Relaxed structures: Be3Cd12AsSe14

A second As atom was put on Se sites at different distances from the first, in As-doped BeCd4Se5. All runs used one cell of 30 atoms, in which the atoms and the lattice relaxed.

Be3Cd12AsSe14 (I-4), spin-polarized, relaxed in r2SCAN:
{"group": "I-4", "cell": {"a": 9.385, "c": 17.705}, "sites": [["As", "2b", 0, 0, 0.5], ["Be", "2c", 0, 0.5, 0.25], ["Be", "4f", 0, 0.5, 0.5845], ["Cd", "8g", 0.1042, 0.7888, 0.4221], ["Cd", "8g", 0.1057, 0.7912, 0.7501], ["Cd", "8g", 0.1064, 0.7912, 0.0848], ["Se", "4e", 0, 0, 0.1672], ["Se", "8g", 0.0788, 0.318, 0.9877], ["Se", "8g", 0.0822, 0.3194, 0.3225], ["Se", "8g", 0.0843, 0.3179, 0.6553]]}

Be3Cd12AsSe14 (I-4), spin-polarized, relaxed in PBEsol:
{"group": "I-4", "cell": {"a": 9.274, "c": 17.665}, "sites": [["As", "2d", 0, 0.5, 0.75], ["Be", "2b", 0, 0, 0.5], ["Be", "4e", 0, 0, 0.1662], ["Cd", "8g", 0.1007, 0.2936, 0.6691], ["Cd", "8g", 0.1038, 0.291, 0.9998], ["Cd", "8g", 0.1057, 0.2908, 0.3338], ["Se", "4f", 0, 0.5, 0.0834], ["Se", "8g", 0.0829, 0.8198, 0.2389], ["Se", "8g", 0.0842, 0.8199, 0.5719], ["Se", "8g", 0.0857, 0.8195, 0.9055]]}

Be3Cd12AsSe14 (I-4), spin-polarized, relaxed in r2SCAN+D4:
{"group": "I-4", "cell": {"a": 9.346, "c": 17.64}, "sites": [["As", "2b", 0, 0, 0.5], ["Be", "2c", 0, 0.5, 0.25], ["Be", "4f", 0, 0.5, 0.5845], ["Cd", "8g", 0.1043, 0.7888, 0.4221], ["Cd", "8g", 0.1058, 0.791, 0.7501], ["Cd", "8g", 0.1066, 0.791, 0.0848], ["Se", "4e", 0, 0, 0.1672], ["Se", "8g", 0.0786, 0.3179, 0.9876], ["Se", "8g", 0.0819, 0.3193, 0.3224], ["Se", "8g", 0.0842, 0.3179, 0.6552]]}

Be3Cd12As2Se13 (P1), close pair, relaxed in r2SCAN:
30
Lattice="0.1487 9.1069 0.2563 9.5871 0.1488 -0.0567 -4.8142 -4.8714 -8.8759" pbc="T T T"
Be -4.556 4.193 -8.42
As 4.877 0.379 -7.866
Se 3.122 -3.793 -7.67
Se -0.798 -1.76 -7.209
Se -2.833 3.593 -7.185
Se 0.76 1.563 -6.979
Cd 3.726 -1.656 -6.2
Be -0.016 -0.159 -5.779
Cd 5.856 1.699 -5.79
Cd 2.101 3.577 -5.797
Cd -1.837 5.43 -5.584
Se 1.747 -0.888 -4.613
Se -1.709 0.401 -4.385
Se 4.063 2.86 -4.194
Se 0.159 4.424 -4.214
Se 5.682 6.346 -4.196
Be 4.875 4.591 -3.004
Cd 2.856 0.862 -2.937
Cd -0.929 2.439 -2.879
Cd 1.084 6.343 -2.641
Cd 7.084 7.793 -2.405
Se 6.563 3.779 -1.765
Se 3.303 5.338 -1.606
Se 4.895 -0.026 -1.502
Se 0.912 1.499 -1.237
As 9.19 7.244 -0.649
Cd 5.721 1.963 -0.014
Cd 1.999 3.646 -0.042
Cd 7.178 5.466 0.108
Cd 3.759 7.27 0.156

Be3Cd12As2Se13 (P1), close pair, relaxed in PBEsol:
30
Lattice="0.1463 9.0314 0.2579 9.5061 0.1464 -0.058 -4.7713 -4.8344 -8.7921" pbc="T T T"
Be 4.979 4.308 -8.383
As 4.86 0.368 -7.784
Se 3.096 -3.758 -7.592
Se -0.788 -1.751 -7.138
Se -2.81 3.552 -7.109
Se 0.758 1.546 -6.913
Cd 3.694 -1.603 -6.171
Be -0.021 -0.16 -5.721
Cd 5.81 1.678 -5.715
Cd 2.081 3.543 -5.743
Cd -1.833 5.385 -5.524
Se 1.73 -0.886 -4.57
Se -1.699 0.381 -4.33
Se 0.152 4.381 -4.176
Se 5.621 6.305 -4.161
Se 4.023 2.829 -4.148
Be 4.83 4.558 -2.986
Cd 2.824 0.845 -2.906
Cd -0.925 2.413 -2.851
Cd 1.078 6.28 -2.621
Cd 7.029 7.697 -2.363
Se 6.506 3.749 -1.756
Se 3.276 5.292 -1.586
Se 4.86 -0.024 -1.497
Se 0.901 1.483 -1.219
As 9.125 7.189 -0.642
Cd 5.675 1.949 -0.016
Cd 1.993 3.602 -0.043
Cd 7.129 5.431 0.096
Cd 3.732 7.217 0.154

Be3Cd12As2Se13 (P1), close pair, relaxed in r2SCAN+D4:
30
Lattice="0.1507 9.0613 0.2598 9.5531 0.1507 -0.0579 -4.7971 -4.8528 -8.8403" pbc="T T T"
Cd 2.351 0.588 -8.726
Be 5.014 4.316 -8.432
As 4.867 0.372 -7.836
Se 3.113 -3.768 -7.645
Se -0.792 -1.752 -7.18
Se -2.822 3.569 -7.142
Se 0.754 1.561 -6.944
Cd 3.717 -1.628 -6.192
Be -0.016 -0.159 -5.752
Cd 5.839 1.677 -5.757
Cd 2.095 3.566 -5.776
Cd -1.831 5.405 -5.551
Se 1.743 -0.889 -4.598
Se -1.701 0.384 -4.358
Se 4.051 2.846 -4.179
Se 0.161 4.4 -4.19
Se 5.656 6.326 -4.182
Be 4.859 4.573 -2.998
Cd 2.848 0.853 -2.932
Cd -0.926 2.419 -2.864
Cd 1.08 6.313 -2.624
Cd 7.067 7.737 -2.381
Se 6.543 3.766 -1.763
Se 3.294 5.308 -1.599
Se 4.881 -0.027 -1.5
Se 0.913 1.482 -1.233
As 9.16 7.21 -0.636
Cd 5.698 1.956 -0.018
Cd 1.995 3.616 -0.045
Cd 3.738 7.236 0.157

Be3Cd12As2Se13 (I-4), far pair, spin-polarized, relaxed in r2SCAN:
{"group": "I-4", "cell": {"a": 9.296, "c": 18.032}, "sites": [["As", "4f", 0, 0.5, 0.0799], ["Be", "2b", 0, 0, 0.5], ["Be", "4e", 0, 0, 0.1686], ["Cd", "8g", 0.098, 0.7102, 0.0015], ["Cd", "8g", 0.0998, 0.7092, 0.6646], ["Cd", "8g", 0.104, 0.6992, 0.3323], ["Se", "2d", 0, 0.5, 0.75], ["Se", "8g", 0.0839, 0.179, 0.9037], ["Se", "8g", 0.0848, 0.1778, 0.2414], ["Se", "8g", 0.0927, 0.1781, 0.5714]]}

Be3Cd12As2Se13 (started in I-4), far pair, spin-polarized, relaxed in PBEsol (doubtful):
{"group": "C2", "cell": {"a": 13.069, "b": 17.767, "c": 9.24, "beta": 134.99}, "sites": [["As", "2b", 0, 0.416, 0.5], ["As", "2b", 0, 0.7505, 0.5], ["Be", "2a", 0, 0.0004, 0], ["Be", "2a", 0, 0.3333, 0], ["Be", "2a", 0, 0.6662, 0], ["Cd", "4c", 0.1006, 0.8317, 0.8067], ["Cd", "4c", 0.1011, 0.4994, 0.8043], ["Cd", "4c", 0.1037, 0.1674, 0.813], ["Cd", "4c", 0.2033, 0.6673, 0.6023], ["Cd", "4c", 0.2062, 0.335, 0.6057], ["Cd", "4c", 0.2093, 0.9993, 0.6056], ["Se", "2b", 0, 0.0833, 0.5], ["Se", "4c", 0.0841, 0.9281, 0.2634], ["Se", "4c", 0.085, 0.5939, 0.2639], ["Se", "4c", 0.0871, 0.2611, 0.2668], ["Se", "4c", 0.1789, 0.0727, 0.094], ["Se", "4c", 0.1792, 0.7385, 0.0951], ["Se", "4c", 0.1797, 0.4056, 0.0925]]}

Be3Cd12As2Se13 (I-4), far pair, spin-polarized, relaxed in r2SCAN+D4:
{"group": "I-4", "cell": {"a": 9.254, "c": 17.973}, "sites": [["As", "4f", 0, 0.5, 0.5798], ["Be", "2a", 0, 0, 0], ["Be", "4e", 0, 0, 0.3314], ["Cd", "8g", 0.0983, 0.2894, 0.5016], ["Cd", "8g", 0.0994, 0.2906, 0.1644], ["Cd", "8g", 0.1038, 0.3009, 0.8322], ["Se", "2c", 0, 0.5, 0.25], ["Se", "8g", 0.0836, 0.8208, 0.4036], ["Se", "8g", 0.0849, 0.8223, 0.7414], ["Se", "8g", 0.0931, 0.8221, 0.0713]]}

BeCd4Se5 (I-4), relaxed in r2SCAN+D4:
{"group": "I-4", "cell": {"a": 9.305, "c": 5.932}, "sites": [["Be", "2a", 0, 0, 0], ["Cd", "8g", 0.1037, 0.7096, 0.5004], ["Se", "2d", 0, 0.5, 0.75], ["Se", "8g", 0.085, 0.18, 0.2157]]}
